Relaxed surfaces of Ni2GeZn (Fm-3m)

Miller indices refer to the conventional cell with roughly a = 5.7 Å. A slab's termination, or an adsorbate's site, needn't be the most stable one. Unless it was free, the lattice is the bulk crystal's, which may come from another functional.

A (110) slab (5 Ge, 10 Ni and 5 Zn atoms), relaxed in r2SCAN:
20
Lattice="4.0562 0 0 0 5.7363 0 0 0 22.0924" pbc="T T F"
Zn 0 2.868 6.804
Ge 0 0 6.907
Ni 2.028 1.367 7.113
Ni 2.028 4.369 7.113
Ni 0 1.434 9.039
Ge 2.028 2.868 8.956
Ni 0 4.303 9.039
Zn 2.028 0 9.083
Ge 0 0 11.046
Ni 2.028 1.478 11.046
Zn 0 2.868 11.046
Ni 2.028 4.258 11.046
Zn 2.028 0 13.009
Ni 0 1.434 13.054
Ge 2.028 2.868 13.136
Ni 0 4.303 13.054
Ni 2.028 1.367 14.979
Ni 2.028 4.369 14.979
Ge 0 0 15.185
Zn 0 2.868 15.289

A (110) slab with H added as an adsorbate (10 Ge, 1 H, 20 Ni and 10 Zn atoms), relaxed in r2SCAN with the first 24 atoms held:
41
Lattice="4.0562 5.7363 0 -4.0562 5.7363 0 0 0 22.0924" pbc="T T F"
Zn 0 2.868 5.554
Zn 0 8.604 5.554
Ge 0 0 5.657
Ge 0 5.736 5.657
Ni -2.028 4.369 5.863
Ni 2.028 4.369 5.863
Ni -2.028 7.104 5.863
Ni 2.028 7.104 5.863
Ge -2.028 2.868 7.706
Ge 2.028 2.868 7.706
Ni 0 1.434 7.789
Ni 0 4.303 7.789
Zn -2.028 5.736 7.833
Zn 2.028 5.736 7.833
Ni 0 7.17 7.789
Ni 0 10.039 7.789
Ge 0 0 9.796
Zn 0 2.868 9.796
Ni -2.028 4.258 9.796
Ni 2.028 4.258 9.796
Ge 0 5.736 9.796
Ni -2.028 7.214 9.796
Ni 2.028 7.214 9.796
Zn 0 8.604 9.796
Ni 0.019 1.441 11.824
Ge -2.028 2.868 11.812
Ni 0.019 4.295 11.824
Zn -2.028 5.689 11.774
Zn 2.028 5.784 11.774
Ni -0.019 7.178 11.824
Ni -0.019 10.031 11.824
Ge 2.028 2.868 11.919
Ni 2.028 4.47 13.735
Ni -2.028 7.003 13.735
Ni -2.028 4.231 13.776
Ni 2.028 7.241 13.776
Ge 0 0 13.95
Ge 0 5.736 13.95
Zn 0.107 2.868 14.039
Zn -0.107 8.604 14.039
H -2.028 2.868 14.73
